Relaxed structures from a DFT study of C on O's site next to F on O's site in HfO2 (Pca21)

They can include metastable forms and reference structures, such as a clean host or a free molecule. Learned potentials proposed many of the starting structures, and made any amorphous part.

A periodic cell (CFHf48O94, charge +1), relaxed in HSE06:
144
Lattice="-5.245 -10.0681 5.0615 -5.245 5.0341 -10.1229 5.245 -5.0341 -10.1229" pbc="T T T"
Hf -0.174 -1.172 -17.694
O -1.427 -4.83 -16.457
O -1.42 0.186 -16.43
O -0.748 -2.186 -15.906
Hf -2.468 -6.208 -15.19
Hf 0.156 -3.855 -15.181
Hf -2.461 -1.177 -15.176
O -3.852 -5.26 -13.894
O -1.239 -4.834 -13.934
O -3.818 -0.174 -13.902
O -1.195 0.189 -13.896
O -4.544 -7.915 -13.368
O -1.913 -7.216 -13.401
O -4.591 -2.858 -13.362
O 0.697 -2.848 -13.381
O -1.926 -2.158 -13.357
Hf -0.181 -6.186 -12.666
Hf -2.812 -3.854 -12.663
Hf 2.446 -3.861 -12.654
Hf -2.791 -8.889 -12.647
Hf -5.416 -6.234 -12.639
Hf -0.149 -1.16 -12.625
Hf -2.77 1.187 -12.641
O -4.04 -10.257 -11.372
O -1.413 -9.894 -11.387
O -4.051 -5.202 -11.394
O 1.207 -5.214 -11.395
O -1.412 -4.813 -11.408
O 3.832 -4.849 -11.383
O -4.024 -0.172 -11.378
O -1.428 0.186 -11.364
O -3.342 -7.887 -10.871
O -0.716 -7.203 -10.907
O 1.883 -2.827 -10.882
O -5.952 -2.165 -10.861
O -5.937 -7.208 -10.815
O -3.337 -2.854 -10.849
O -0.691 -2.142 -10.811
O -3.286 2.17 -10.826
Hf -2.461 -6.191 -10.172
Hf -2.452 -11.254 -10.119
Hf -5.05 -8.895 -10.089
Hf 0.158 -8.869 -10.121
Hf 2.789 -6.192 -10.104
Hf -5.096 -3.854 -10.127
Hf 0.166 -3.87 -10.109
Hf -2.464 -1.185 -10.119
Hf -5.075 1.2 -10.103
O -1.185 -9.893 -8.854
O -3.85 -5.216 -8.874
O 1.438 -5.174 -8.885
O -6.459 -4.843 -8.852
O -1.241 -4.849 -8.869
O -3.838 -0.18 -8.856
O -6.465 0.2 -8.867
O -3.807 -10.269 -8.839
O 4.049 -4.855 -8.844
O -1.228 0.183 -8.841
O -1.911 -7.228 -8.479
O 0.724 -7.857 -8.367
O -1.897 -12.269 -8.34
O -4.482 -7.898 -8.276
O -7.13 -7.206 -8.296
O 3.332 -7.205 -8.307
O 0.696 -2.871 -8.293
O -4.545 -2.837 -8.333
O -7.163 -2.175 -8.323
O -1.923 -2.152 -8.308
O -4.535 2.182 -8.309
Hf -0.161 -11.279 -7.577
Hf -2.673 -8.901 -7.62
Hf 2.424 -8.88 -7.592
Hf -0.274 -6.265 -7.569
Hf -5.386 -6.214 -7.608
Hf -8.027 -3.87 -7.585
Hf 2.447 -3.885 -7.583
Hf -2.821 -3.822 -7.64
Hf -5.431 -1.15 -7.598
Hf -0.186 -1.208 -7.567
Hf -2.808 1.179 -7.576
O -1.375 -4.684 -6.352
O 1.22 -10.28 -6.331
O -4.041 -10.098 -6.301
O -1.43 -10.045 -6.34
O 1.178 -5.252 -6.314
O -9.259 -5.239 -6.327
O -4.019 -5.185 -6.342
O -6.633 -4.863 -6.321
O -4.044 -0.183 -6.327
O -1.419 0.192 -6.323
C -1.181 -7.433 -5.857
O -0.703 -12.291 -5.756
O 1.799 -7.857 -5.788
O -2.724 -7.781 -5.836
O -5.818 -7.214 -5.777
O -8.564 -2.877 -5.784
O -3.329 -2.861 -5.779
O 1.925 -2.867 -5.771
O -5.96 -2.158 -5.798
O -3.348 2.185 -5.795
O -0.681 -2.129 -5.74
Hf 0.185 -13.954 -5.052
Hf 0.143 -8.949 -5.054
Hf -2.455 -5.886 -5.101
Hf 0.207 -3.83 -5.058
Hf -2.459 -1.17 -5.051
Hf -2.46 -11.279 -5.041
Hf -5.157 -8.944 -4.988
Hf -7.669 -6.206 -5.049
Hf -5.101 -3.815 -5.044
O -3.882 -10.297 -3.78
O -1.272 -9.858 -3.763
O -9.051 -5.242 -3.79
O -6.445 -4.853 -3.788
O -1.188 -4.864 -3.784
O -3.842 -0.171 -3.804
O -1.218 0.183 -3.789
O -3.854 -5.175 -3.742
O -4.452 -7.874 -3.314
O -7.11 -7.241 -3.276
O -4.534 -2.824 -3.264
O -1.908 -2.175 -3.251
O -1.923 -12.25 -3.232
O 0.726 -2.86 -3.232
F -1.988 -7.141 -3.077
Hf -2.85 -8.998 -2.485
Hf -5.403 -6.206 -2.52
Hf -0.089 -6.166 -2.49
Hf -2.804 -3.813 -2.477
Hf -0.167 -1.17 -2.523
O -4.027 -10.255 -1.268
O -1.401 -4.846 -1.272
O -1.42 -9.897 -1.245
O -4.036 -5.212 -1.243
O -3.34 -7.897 -0.736
O -5.949 -7.222 -0.739
O -3.33 -2.847 -0.719
O -0.699 -2.169 -0.72
Hf -2.436 -11.256 0.031
Hf -5.088 -8.893 0.022
Hf -2.459 -6.204 0.007
O -3.832 -10.268 1.263
O -3.835 -5.217 1.272
O -4.528 -7.922 1.811

A periodic cell (CFHf48O94, charge -1), relaxed in HSE06:
144
Lattice="-5.245 -10.0681 5.0615 -5.245 5.0341 -10.1229 5.245 -5.0341 -10.1229" pbc="T T T"
Hf -0.124 -1.125 -17.653
O -1.428 -4.876 -16.44
O -1.493 0.148 -16.42
O -0.755 -2.225 -15.888
Hf 0.168 -3.866 -15.169
Hf -2.475 -1.213 -15.166
Hf -2.463 -6.24 -15.149
O -3.843 -5.205 -13.92
O -1.223 -4.847 -13.905
O -3.85 -0.194 -13.91
O -1.239 0.143 -13.897
O -4.493 -7.86 -13.438
O -4.539 -2.857 -13.371
O -1.912 -7.191 -13.336
O 0.682 -2.891 -13.336
O -1.924 -2.178 -13.342
Hf -2.822 -9.027 -12.723
Hf -5.404 -6.229 -12.661
Hf -2.798 -3.859 -12.654
Hf 2.454 -3.856 -12.656
Hf -2.798 1.162 -12.651
Hf -0.179 -6.222 -12.642
Hf -0.16 -1.187 -12.62
C -3.986 -10.184 -11.376
O -1.299 -9.802 -11.423
O -4.002 -5.229 -11.377
O 1.227 -5.222 -11.376
O -1.373 -4.784 -11.375
O 3.846 -4.843 -11.391
O -4.031 -0.191 -11.376
O -1.413 0.191 -11.379
F -3.298 -7.734 -10.85
O -5.918 -7.234 -10.883
O -3.332 2.163 -10.857
O -0.715 -7.158 -10.793
O -3.321 -2.863 -10.826
O 1.927 -2.857 -10.832
O -5.949 -2.173 -10.845
O -0.692 -2.149 -10.795
Hf -2.507 -11.165 -10.171
Hf -5.141 -8.987 -10.102
Hf 0.175 -8.891 -10.133
Hf 2.807 -6.214 -10.101
Hf -2.375 -6.062 -10.068
Hf -5.07 -3.851 -10.12
Hf 0.21 -3.841 -10.119
Hf -2.454 -1.164 -10.104
Hf -5.075 1.188 -10.096
O -1.246 -9.853 -8.872
O -6.442 -4.865 -8.871
O -6.461 0.179 -8.853
O -3.858 -10.281 -8.752
O -3.819 -5.184 -8.842
O 1.408 -5.223 -8.846
O -1.2 -4.81 -8.841
O 4.033 -4.819 -8.844
O -3.834 -0.178 -8.844
O -1.209 0.186 -8.849
O -4.496 -7.872 -8.352
O -1.926 -12.237 -8.265
O 0.684 -7.907 -8.294
O -7.146 -7.228 -8.33
O -1.922 -7.176 -8.312
O 3.292 -7.231 -8.338
O -4.547 -2.853 -8.302
O 0.713 -2.858 -8.301
O -7.161 -2.18 -8.323
O -1.926 -2.158 -8.289
O -4.536 2.174 -8.297
Hf -0.2 -11.243 -7.605
Hf -2.801 -8.883 -7.58
Hf 2.45 -8.897 -7.585
Hf -5.398 -6.221 -7.603
Hf -0.164 -6.222 -7.573
Hf -8.041 -3.867 -7.611
Hf 2.457 -3.867 -7.584
Hf -2.799 -3.827 -7.553
Hf -5.428 -1.17 -7.577
Hf -0.166 -1.169 -7.585
Hf -2.804 1.203 -7.563
O -9.274 -5.224 -6.383
O -6.651 -4.852 -6.351
O 1.196 -10.271 -6.326
O -4.034 -10.247 -6.282
O -1.412 -9.87 -6.325
O -4.038 -5.222 -6.321
O 1.185 -5.222 -6.314
O -1.421 -4.845 -6.318
O -4.037 -0.208 -6.32
O -1.401 0.184 -6.328
O -0.703 -12.225 -5.775
O -3.331 -7.888 -5.775
O 1.889 -7.91 -5.784
O -5.94 -7.222 -5.817
O -0.712 -7.207 -5.773
O -8.566 -2.876 -5.809
O -3.334 -2.862 -5.76
O 1.916 -2.861 -5.776
O -5.954 -2.184 -5.771
O -0.71 -2.175 -5.782
O -3.313 2.115 -5.722
Hf 0.168 -13.932 -5.085
Hf -2.446 -11.235 -5.054
Hf 0.163 -8.911 -5.066
Hf -7.687 -6.226 -5.103
Hf -2.454 -6.208 -5.052
Hf -5.083 -3.865 -5.054
Hf 0.165 -3.857 -5.057
Hf -2.456 -1.16 -5.057
Hf -5.078 -8.894 -5.039
O -9.09 -5.237 -3.916
O -3.83 -10.256 -3.781
O -1.216 -9.881 -3.794
O -3.835 -5.219 -3.795
O -6.463 -4.886 -3.831
O -1.216 -4.844 -3.792
O -3.841 -0.209 -3.786
O -1.215 0.189 -3.804
O -7.146 -7.221 -3.287
O 0.71 -2.864 -3.253
O -1.918 -2.174 -3.259
O -1.914 -12.236 -3.244
O -4.525 -7.895 -3.248
O -1.915 -7.202 -3.243
O -4.549 -2.879 -3.237
Hf -2.786 -8.896 -2.521
Hf -5.408 -6.205 -2.521
Hf -0.17 -6.204 -2.523
Hf -2.789 -3.859 -2.525
Hf -0.171 -1.175 -2.543
O -4.026 -10.252 -1.27
O -1.39 -9.882 -1.267
O -3.99 -5.24 -1.266
O -1.397 -4.837 -1.259
O -5.966 -7.198 -0.752
O -3.324 -7.899 -0.716
O -3.338 -2.854 -0.73
O -0.702 -2.171 -0.732
Hf -2.43 -11.254 -0.01
Hf -5.083 -8.876 -0.01
Hf -2.45 -6.203 0.002
O -3.828 -10.26 1.234
O -3.848 -5.218 1.257
O -4.546 -7.894 1.797

A periodic cell (CFHf48O94, charge -3), relaxed in HSE06:
144
Lattice="-5.245 -10.0681 5.0615 -5.245 5.0341 -10.1229 5.245 -5.0341 -10.1229" pbc="T T T"
Hf -0.114 -1.113 -17.65
O -1.432 -4.861 -16.446
O -1.491 0.156 -16.423
O -0.743 -2.219 -15.921
Hf -2.458 -6.246 -15.166
Hf 0.174 -3.846 -15.168
Hf -2.48 -1.212 -15.183
O -3.852 -5.219 -13.95
O -1.217 -4.86 -13.938
O -3.805 -0.199 -13.891
O -1.234 0.14 -13.9
O -4.541 -2.856 -13.571
O -4.501 -7.85 -13.434
O -1.867 -2.215 -13.439
O -1.922 -7.179 -13.332
O 0.689 -2.891 -13.328
Hf -2.824 -9.001 -12.716
Hf -5.414 -6.203 -12.656
Hf 2.458 -3.86 -12.665
Hf -2.817 -3.843 -12.738
Hf -0.185 -6.22 -12.65
Hf -0.179 -1.174 -12.618
Hf -2.799 1.155 -12.611
C -3.989 -10.156 -11.369
O -1.308 -9.785 -11.429
O -3.96 -5.164 -11.398
O 1.239 -5.23 -11.382
O 3.849 -4.831 -11.388
O -1.355 -4.721 -11.424
O -4.101 -0.041 -11.379
O -1.437 0.137 -11.368
O -3.595 -2.505 -11.314
O -5.905 -7.227 -10.881
F -3.306 -7.681 -10.825
O -0.723 -7.114 -10.803
O 1.92 -2.86 -10.836
O -0.731 -2.186 -10.779
O -3.332 2.211 -10.834
O -5.982 -2.185 -10.75
Hf -2.511 -11.152 -10.175
Hf 0.157 -8.858 -10.154
Hf -5.14 -8.969 -10.083
Hf 2.813 -6.206 -10.109
Hf -2.402 -5.942 -10.065
Hf 0.218 -3.861 -10.125
Hf -5.092 1.212 -10.091
Hf -4.856 -3.797 -10.028
Hf -2.474 -1.345 -10.01
O -1.252 -9.844 -8.889
O -6.469 -4.826 -8.891
O -3.941 -5.388 -8.777
O 1.429 -5.214 -8.846
O -1.142 -4.843 -8.813
O 4.044 -4.817 -8.844
O -3.86 -0.211 -8.844
O -6.478 0.199 -8.849
O -1.216 0.188 -8.835
O -3.854 -10.298 -8.744
O 3.307 -7.228 -8.358
O -1.923 -12.244 -8.282
O -4.553 -7.944 -8.275
O 0.685 -7.903 -8.319
O -7.157 -7.224 -8.335
O -1.935 -7.176 -8.313
O 0.712 -2.849 -8.31
O -7.207 -2.129 -8.266
O -4.525 2.177 -8.286
O -4.612 -2.869 -8.182
O -1.913 -2.09 -8.141
Hf -2.818 -3.859 -7.664
Hf -0.207 -11.239 -7.635
Hf -2.815 -8.853 -7.576
Hf 2.451 -8.897 -7.619
Hf -5.438 -6.219 -7.596
Hf -0.166 -6.233 -7.564
Hf -8.026 -3.869 -7.628
Hf 2.455 -3.852 -7.578
Hf -0.149 -1.159 -7.554
Hf -5.449 -1.143 -7.557
Hf -2.801 1.183 -7.578
O 1.206 -10.29 -6.361
O -1.425 -9.893 -6.357
O -9.273 -5.211 -6.384
O -6.644 -4.846 -6.351
O -4.049 -10.266 -6.267
O -4.027 -5.232 -6.303
O 1.19 -5.224 -6.307
O -1.405 -4.841 -6.315
O -4.04 -0.189 -6.317
O -1.401 0.204 -6.311
O 1.892 -7.903 -5.851
O -0.704 -12.225 -5.792
O -5.952 -7.234 -5.785
O -0.738 -7.236 -5.816
O -8.557 -2.887 -5.796
O 1.924 -2.849 -5.792
O -3.322 -7.903 -5.739
O -3.327 -2.855 -5.75
O -5.95 -2.166 -5.738
O -0.669 -2.15 -5.721
O -3.308 2.129 -5.727
Hf 0.171 -13.919 -5.086
Hf -2.451 -11.233 -5.061
Hf 0.156 -8.93 -5.134
Hf -7.678 -6.207 -5.086
Hf -5.04 -3.855 -5.063
Hf -2.449 -1.183 -5.063
Hf -5.095 -8.911 -5.034
Hf -2.428 -6.195 -5.041
Hf 0.164 -3.873 -5.028
O -9.084 -5.223 -3.907
O -3.824 -10.257 -3.773
O -1.21 -9.885 -3.834
O -3.816 -5.22 -3.786
O -6.448 -4.871 -3.828
O -1.175 -4.876 -3.764
O -3.833 -0.206 -3.79
O -1.215 0.195 -3.793
O -1.903 -12.241 -3.261
O -7.156 -7.205 -3.259
O 0.718 -2.854 -3.251
O -4.538 -7.895 -3.24
O -1.889 -7.208 -3.204
O -4.542 -2.881 -3.223
O -1.916 -2.176 -3.249
Hf -0.16 -1.171 -2.554
Hf -2.775 -8.89 -2.52
Hf -5.405 -6.199 -2.523
Hf -2.759 -3.881 -2.518
Hf -0.067 -6.319 -2.408
O -4.031 -10.231 -1.254
O -1.417 -9.929 -1.324
O -4.007 -5.224 -1.271
O -1.424 -4.855 -1.237
O -3.339 -7.893 -0.717
O -5.96 -7.175 -0.74
O -3.331 -2.85 -0.725
O -0.705 -2.159 -0.747
Hf -2.42 -11.226 -0.015
Hf -5.094 -8.868 -0.008
Hf -2.463 -6.208 0.008
O -3.838 -10.257 1.234
O -3.874 -5.209 1.239
O -4.546 -7.894 1.796

A periodic cell (CFHf48O94, charge +1), relaxed in DD-r2SCAN (21.2% exact exchange):
144
Lattice="-5.2256 -10.0338 5.043 -5.2256 5.0169 -10.086 5.2256 -5.0169 -10.086" pbc="T T T"
Hf -0.174 -1.166 -17.633
O -1.414 -4.808 -16.399
O -1.409 0.191 -16.373
O -0.738 -2.171 -15.838
Hf -2.459 -6.186 -15.136
Hf 0.155 -3.844 -15.128
Hf -2.454 -1.172 -15.123
O -1.242 -4.813 -13.886
O -3.813 -0.179 -13.855
O -3.844 -5.249 -13.846
O -1.199 0.193 -13.849
O -4.535 -7.897 -13.309
O -1.913 -7.184 -13.341
O -4.582 -2.857 -13.3
O 0.688 -2.846 -13.322
O -1.926 -2.144 -13.298
Hf -2.781 -8.862 -12.603
Hf -5.396 -6.213 -12.594
Hf -0.181 -6.163 -12.622
Hf 2.437 -3.851 -12.611
Hf -2.802 -3.842 -12.618
Hf -0.149 -1.154 -12.581
Hf -2.761 1.18 -12.597
O -4.029 -5.19 -11.356
O 1.21 -5.203 -11.355
O -1.4 -4.792 -11.369
O -4.018 -10.228 -11.333
O -1.402 -9.854 -11.348
O 3.824 -4.827 -11.344
O -4.003 -0.179 -11.34
O -1.413 0.192 -11.327
O -0.707 -7.171 -10.856
O -3.325 -7.867 -10.822
O -5.911 -7.177 -10.765
O -3.318 -2.851 -10.798
O 1.882 -2.827 -10.832
O -5.928 -2.152 -10.814
O -0.682 -2.128 -10.763
O -3.27 2.155 -10.777
Hf -2.444 -11.213 -10.083
Hf -5.034 -8.868 -10.055
Hf 0.157 -8.842 -10.087
Hf -2.454 -6.169 -10.137
Hf 2.776 -6.17 -10.069
Hf 0.164 -3.858 -10.076
Hf -5.078 -3.843 -10.093
Hf -2.454 -1.177 -10.084
Hf -5.058 1.193 -10.069
O -3.801 -10.239 -8.808
O -1.188 -9.854 -8.824
O -3.843 -5.203 -8.845
O 1.417 -5.168 -8.849
O -6.444 -4.821 -8.823
O -1.246 -4.824 -8.841
O 4.022 -4.832 -8.815
O -3.831 -0.184 -8.828
O -6.45 0.205 -8.836
O -1.225 0.191 -8.815
O -1.912 -7.195 -8.438
O -1.897 -12.22 -8.3
O 0.715 -7.837 -8.329
O -7.113 -7.174 -8.255
O 3.312 -7.173 -8.267
O 0.687 -2.867 -8.254
O -4.536 -2.834 -8.293
O -7.143 -2.16 -8.282
O -1.923 -2.135 -8.267
O -4.526 2.166 -8.268
O -4.474 -7.879 -8.234
Hf -0.16 -11.239 -7.554
Hf -2.667 -8.87 -7.59
Hf 2.416 -8.852 -7.566
Hf -5.367 -6.19 -7.582
Hf -0.27 -6.235 -7.551
Hf -7.998 -3.858 -7.559
Hf 2.436 -3.874 -7.556
Hf -2.81 -3.81 -7.614
Hf -5.411 -1.144 -7.572
Hf -2.796 1.174 -7.552
Hf -0.184 -1.2 -7.543
O 1.223 -10.252 -6.312
O -4.017 -10.076 -6.279
O -1.417 -10.004 -6.318
O -9.219 -5.227 -6.306
O -4.002 -5.17 -6.325
O 1.177 -5.242 -6.292
O -6.604 -4.84 -6.301
O -1.366 -4.667 -6.332
O -4.021 -0.189 -6.307
O -1.405 0.197 -6.304
O -2.727 -7.766 -5.799
O 1.8 -7.841 -5.755
C -1.165 -7.398 -5.819
O -8.527 -2.876 -5.752
O -5.932 -2.143 -5.767
O -3.329 2.169 -5.764
O -0.695 -12.241 -5.725
O -5.795 -7.18 -5.745
O -3.311 -2.86 -5.747
O 1.923 -2.866 -5.74
O -0.674 -2.115 -5.711
Hf -2.451 -5.869 -5.082
Hf 0.182 -13.909 -5.036
Hf -2.452 -11.238 -5.025
Hf -5.128 -8.91 -4.977
Hf 0.142 -8.927 -5.037
Hf -7.643 -6.184 -5.034
Hf -5.084 -3.805 -5.028
Hf 0.202 -3.819 -5.04
Hf -2.451 -1.164 -5.036
O -3.87 -10.264 -3.769
O -1.273 -9.821 -3.752
O -9.029 -5.232 -3.778
O -6.432 -4.83 -3.777
O -1.195 -4.839 -3.77
O -3.836 -0.177 -3.792
O -1.222 0.188 -3.779
O -3.85 -5.163 -3.732
O -4.44 -7.851 -3.291
O -7.091 -7.208 -3.253
O -1.924 -12.202 -3.21
O 0.714 -2.858 -3.21
O -4.525 -2.823 -3.241
O -1.909 -2.16 -3.23
F -1.988 -7.105 -3.056
Hf -2.836 -8.966 -2.479
Hf -5.385 -6.182 -2.512
Hf -0.091 -6.145 -2.485
Hf -2.793 -3.803 -2.472
Hf -0.168 -1.165 -2.516
O -4.004 -10.226 -1.266
O -1.39 -4.824 -1.268
O -1.408 -9.859 -1.243
O -4.014 -5.201 -1.242
O -3.321 -7.877 -0.724
O -5.922 -7.19 -0.725
O -3.312 -2.846 -0.707
O -0.692 -2.154 -0.707
Hf -2.43 -11.216 0.028
Hf -5.069 -8.866 0.019
Hf -2.452 -6.181 0.005
O -3.827 -10.239 1.256
O -3.83 -5.205 1.265
O -4.519 -7.903 1.814

A periodic cell (CFHf48O94, charge -1), relaxed in DD-r2SCAN (21.2% exact exchange):
144
Lattice="-5.2256 -10.0338 5.043 -5.2256 5.0169 -10.086 5.2256 -5.0169 -10.086" pbc="T T T"
Hf -0.123 -1.12 -17.593
O -1.414 -4.854 -16.38
O -1.482 0.153 -16.362
O -0.748 -2.213 -15.82
Hf -2.455 -6.216 -15.095
Hf 0.167 -3.855 -15.115
Hf -2.465 -1.206 -15.112
O -3.835 -5.191 -13.87
O -1.224 -4.825 -13.856
O -3.841 -0.198 -13.86
O -1.238 0.148 -13.848
O -4.48 -7.837 -13.383
O -1.913 -7.158 -13.273
O -4.528 -2.854 -13.31
O 0.675 -2.887 -13.277
O -1.922 -2.163 -13.281
Hf -2.81 -8.994 -12.675
Hf -5.383 -6.205 -12.616
Hf -0.177 -6.198 -12.596
Hf -2.785 -3.848 -12.609
Hf 2.446 -3.845 -12.611
Hf -0.159 -1.181 -12.574
Hf -2.785 1.156 -12.605
O -1.289 -9.763 -11.382
O 3.839 -4.821 -11.352
C -3.968 -10.154 -11.335
O -3.979 -5.218 -11.337
O 1.23 -5.209 -11.336
O -1.361 -4.764 -11.335
O -4.008 -0.197 -11.336
O -1.399 0.195 -11.338
F -3.284 -7.719 -10.8
O -5.89 -7.202 -10.835
O -3.302 -2.862 -10.775
O 1.927 -2.855 -10.782
O -5.919 -2.157 -10.793
O -3.313 2.148 -10.807
O -0.708 -7.129 -10.743
O -0.683 -2.135 -10.744
Hf -2.496 -11.129 -10.131
Hf -5.118 -8.956 -10.067
Hf 0.174 -8.862 -10.095
Hf 2.797 -6.19 -10.066
Hf -5.052 -3.84 -10.084
Hf 0.209 -3.83 -10.082
Hf -2.446 -1.159 -10.068
Hf -5.055 1.182 -10.061
Hf -2.369 -6.042 -10.035
O -1.246 -9.815 -8.841
O -3.813 -5.173 -8.811
O 1.395 -5.211 -8.815
O -6.425 -4.842 -8.84
O -1.204 -4.788 -8.81
O 4.011 -4.796 -8.814
O -3.827 -0.185 -8.814
O -6.444 0.185 -8.822
O -1.213 0.191 -8.818
O -3.847 -10.249 -8.721
O -4.483 -7.85 -8.311
O 0.677 -7.888 -8.251
O -7.124 -7.196 -8.29
O 3.276 -7.197 -8.295
O -1.92 -7.146 -8.273
O -4.536 -2.852 -8.26
O 0.703 -2.856 -8.259
O -7.139 -2.166 -8.282
O -4.523 2.158 -8.256
O -1.923 -12.188 -8.222
O -1.925 -2.143 -8.247
Hf -0.196 -11.203 -7.577
Hf -2.788 -8.856 -7.552
Hf 2.443 -8.868 -7.556
Hf -5.376 -6.197 -7.576
Hf -8.009 -3.856 -7.585
Hf 2.449 -3.855 -7.556
Hf -0.164 -1.163 -7.558
Hf -0.163 -6.198 -7.547
Hf -2.787 -3.817 -7.527
Hf -5.406 -1.164 -7.55
Hf -2.791 1.196 -7.537
O -9.23 -5.213 -6.36
O -4.012 -10.217 -6.26
O 1.201 -10.242 -6.303
O -1.398 -9.832 -6.303
O -4.014 -5.21 -6.3
O 1.188 -5.21 -6.292
O -6.618 -4.829 -6.329
O -1.407 -4.824 -6.297
O -4.014 -0.212 -6.299
O -1.387 0.189 -6.306
O 1.889 -7.89 -5.751
O -5.912 -7.191 -5.786
O -8.527 -2.873 -5.778
O -0.694 -12.176 -5.743
O -3.312 -7.869 -5.742
O -0.704 -7.176 -5.742
O -3.314 -2.861 -5.728
O 1.915 -2.859 -5.743
O -5.925 -2.169 -5.738
O -0.701 -2.16 -5.749
O -3.292 2.099 -5.689
Hf 0.168 -13.886 -5.068
Hf -7.659 -6.202 -5.084
Hf -2.437 -11.195 -5.036
Hf -5.06 -8.866 -5.021
Hf 0.163 -8.881 -5.047
Hf -2.445 -6.185 -5.034
Hf -5.064 -3.854 -5.037
Hf 0.165 -3.846 -5.039
Hf -2.447 -1.155 -5.04
O -9.063 -5.225 -3.9
O -3.823 -10.226 -3.768
O -1.218 -9.841 -3.781
O -3.827 -5.207 -3.782
O -6.445 -4.864 -3.818
O -1.218 -4.822 -3.779
O -3.834 -0.215 -3.773
O -1.217 0.194 -3.791
O -7.124 -7.19 -3.265
O -1.913 -12.187 -3.221
O -4.514 -7.875 -3.224
O -1.913 -7.17 -3.22
O -4.538 -2.876 -3.214
O 0.702 -2.862 -3.23
O -1.916 -2.16 -3.235
Hf -2.774 -8.867 -2.513
Hf -5.388 -6.181 -2.513
Hf -0.168 -6.18 -2.514
Hf -2.778 -3.847 -2.516
Hf -0.169 -1.169 -2.535
O -4.002 -10.223 -1.266
O -1.376 -9.842 -1.263
O -3.968 -5.226 -1.263
O -1.384 -4.815 -1.255
O -3.304 -7.88 -0.702
O -5.936 -7.166 -0.737
O -3.319 -2.85 -0.716
O -0.692 -2.156 -0.718
Hf -2.421 -11.214 -0.011
Hf -5.064 -8.848 -0.01
Hf -2.441 -6.18 0.002
O -3.82 -10.232 1.229
O -3.839 -5.205 1.252
O -4.533 -7.875 1.802
